Relaxed structures: Fm-3m Cu(100) on Fd-3m Si(100)

9 cells of Cu(100) on 4 of Si(100), with [01-1] along [011]; the film is strained by +1.4% and +1.4% in the plane and −2.1% along its normal. The learned potential PET-MAD placed the film on the substrate, for up to three pairs of terminations. DFT then relaxed up to 6 Å on each side of the interface, with the rest of the substrate held and the rest of the film rigid, and the same atoms of each slab alone.

The interface (Cu63H8Si68), relaxed in r2SCAN+rVV10:
139
Lattice="7.6806 0 0 0 7.6806 0 0 0 48" pbc="T T F"
H 1.923 1.66 6.523
H 5.763 1.66 6.523
H 1.923 5.5 6.523
H 5.763 5.5 6.523
H 1.915 3.691 7.673
H 5.755 3.691 7.673
H 1.915 7.531 7.673
H 5.755 7.531 7.673
Si 1.92 2.223 7.897
Si 5.76 2.223 7.897
Si 1.92 6.063 7.897
Si 5.76 6.063 7.897
Si 3.839 1.895 9.188
Si 7.679 1.895 9.188
Si 3.839 5.736 9.188
Si 7.679 5.736 9.188
Si 0 3.818 10.544
Si 3.841 3.818 10.544
Si 0 7.658 10.544
Si 3.841 7.658 10.544
Si 1.92 0.002 11.9
Si 5.76 0.002 11.9
Si 1.92 3.842 11.9
Si 5.76 3.842 11.9
Si 1.92 1.92 13.255
Si 5.76 1.92 13.255
Si 1.92 5.76 13.255
Si 5.76 5.76 13.255
Si 0 1.92 14.613
Si 3.84 1.92 14.613
Si 0 5.76 14.613
Si 3.84 5.76 14.613
Si 0 0 15.97
Si 3.84 0 15.97
Si 0 3.84 15.97
Si 3.84 3.84 15.97
Si 1.92 0 17.328
Si 5.76 0 17.328
Si 1.92 3.84 17.328
Si 5.76 3.84 17.328
Si 1.92 1.92 18.686
Si 5.76 1.92 18.686
Si 1.92 5.76 18.686
Si 5.76 5.76 18.686
Si 0 1.92 20.044
Si 3.84 1.92 20.044
Si 0 5.76 20.044
Si 3.84 5.76 20.044
Si 0 0 21.401
Si 3.84 0 21.401
Si 0 3.84 21.401
Si 3.84 3.84 21.401
Si 1.92 0 22.759
Si 5.76 0 22.759
Si 1.92 3.84 22.759
Si 5.76 3.84 22.759
Si 1.92 1.92 24.117
Si 5.76 1.92 24.117
Si 1.92 5.76 24.117
Si 5.76 5.76 24.117
Si 3.84 1.918 25.44
Si 3.84 5.759 25.4
Si 0 1.918 25.544
Si 0 5.759 25.525
Si 3.839 3.866 26.733
Si 3.839 7.65 26.734
Si 7.678 3.855 26.94
Si 7.678 7.661 26.94
Si 2.011 3.865 28.202
Si 5.666 3.865 28.204
Si 2.01 7.648 28.203
Si 5.666 7.648 28.204
Si 2.545 1.916 29.409
Si 5.129 1.916 29.409
Si 2.541 5.756 29.563
Si 5.131 5.756 29.563
Cu 1.271 4.453 31.167
Cu 6.399 4.452 31.167
Cu 1.269 7.038 31.173
Cu 6.401 7.039 31.173
Cu 1.241 1.905 31.323
Cu 3.835 1.906 31.345
Cu 6.429 1.906 31.325
Cu 3.835 4.476 31.268
Cu 3.835 7.018 31.271
Cu 7.675 5.744 32.942
Cu 2.556 0.597 33.013
Cu 5.113 0.596 33.014
Cu 7.675 0.573 32.985
Cu 2.556 3.215 33.012
Cu 5.114 3.215 33.013
Cu 7.675 3.239 32.983
Cu 2.522 5.745 32.986
Cu 5.147 5.745 32.986
Cu 1.262 1.905 34.706
Cu 3.834 1.905 34.725
Cu 6.407 1.905 34.706
Cu 1.267 4.468 34.735
Cu 3.834 4.479 34.727
Cu 6.402 4.468 34.735
Cu 1.267 7.023 34.734
Cu 3.834 7.012 34.727
Cu 6.402 7.023 34.734
Cu 2.554 0.625 36.469
Cu 5.115 0.625 36.469
Cu 7.675 0.625 36.469
Cu 2.554 3.185 36.469
Cu 5.115 3.185 36.469
Cu 7.675 3.185 36.469
Cu 2.554 5.745 36.469
Cu 5.115 5.745 36.469
Cu 7.675 5.745 36.469
Cu 1.275 1.906 38.184
Cu 3.835 1.906 38.184
Cu 6.395 1.906 38.184
Cu 1.275 4.466 38.184
Cu 3.835 4.466 38.184
Cu 6.395 4.466 38.184
Cu 1.275 7.026 38.184
Cu 3.835 7.026 38.184
Cu 6.395 7.026 38.184
Cu 2.554 0.623 39.929
Cu 5.114 0.623 39.929
Cu 7.674 0.623 39.929
Cu 2.554 3.184 39.929
Cu 5.114 3.184 39.929
Cu 7.674 3.184 39.929
Cu 2.554 5.744 39.929
Cu 5.114 5.744 39.929
Cu 7.674 5.744 39.929
Cu 1.274 1.904 41.611
Cu 3.834 1.904 41.611
Cu 6.394 1.904 41.611
Cu 1.274 4.464 41.611
Cu 3.834 4.464 41.611
Cu 6.394 4.464 41.611
Cu 1.274 7.024 41.611
Cu 3.834 7.024 41.611
Cu 6.394 7.024 41.611

The strained slab of Fm-3m Cu(100) alone (Cu63), relaxed in r2SCAN+rVV10:
63
Lattice="7.6806 0 0 0 7.6806 0 0 0 24" pbc="T T F"
Cu 1.272 1.901 6.792
Cu 3.832 1.901 6.792
Cu 6.393 1.902 6.792
Cu 1.272 4.462 6.792
Cu 3.832 4.462 6.792
Cu 6.392 4.462 6.792
Cu 1.272 7.022 6.792
Cu 3.832 7.022 6.792
Cu 6.392 7.022 6.792
Cu 2.552 0.621 8.486
Cu 5.112 0.621 8.486
Cu 7.672 0.621 8.486
Cu 2.552 3.182 8.486
Cu 5.112 3.182 8.486
Cu 7.672 3.182 8.486
Cu 2.552 5.742 8.486
Cu 5.113 5.742 8.485
Cu 7.673 5.742 8.485
Cu 1.272 1.902 10.238
Cu 3.832 1.902 10.238
Cu 6.392 1.902 10.238
Cu 1.272 4.462 10.238
Cu 3.832 4.462 10.238
Cu 6.392 4.462 10.238
Cu 1.272 7.022 10.238
Cu 3.832 7.022 10.238
Cu 6.392 7.022 10.238
Cu 2.552 0.622 12.002
Cu 5.112 0.622 12.002
Cu 7.673 0.622 12.002
Cu 2.552 3.182 12.002
Cu 5.112 3.182 12.002
Cu 7.673 3.182 12.002
Cu 2.552 5.742 12.002
Cu 5.112 5.742 12.002
Cu 7.673 5.742 12.002
Cu 1.272 1.902 13.717
Cu 3.833 1.902 13.717
Cu 6.393 1.902 13.717
Cu 1.272 4.463 13.717
Cu 3.833 4.463 13.717
Cu 6.393 4.463 13.717
Cu 1.272 7.023 13.717
Cu 3.833 7.023 13.717
Cu 6.393 7.023 13.717
Cu 2.551 0.62 15.462
Cu 5.112 0.62 15.462
Cu 7.672 0.62 15.462
Cu 2.551 3.18 15.462
Cu 5.112 3.18 15.462
Cu 7.672 3.18 15.462
Cu 2.551 5.74 15.462
Cu 5.112 5.74 15.462
Cu 7.672 5.74 15.462
Cu 1.272 1.9 17.143
Cu 3.832 1.9 17.143
Cu 6.392 1.9 17.143
Cu 1.272 4.461 17.143
Cu 3.832 4.461 17.143
Cu 6.392 4.461 17.143
Cu 1.272 7.021 17.143
Cu 3.832 7.021 17.143
Cu 6.392 7.021 17.143
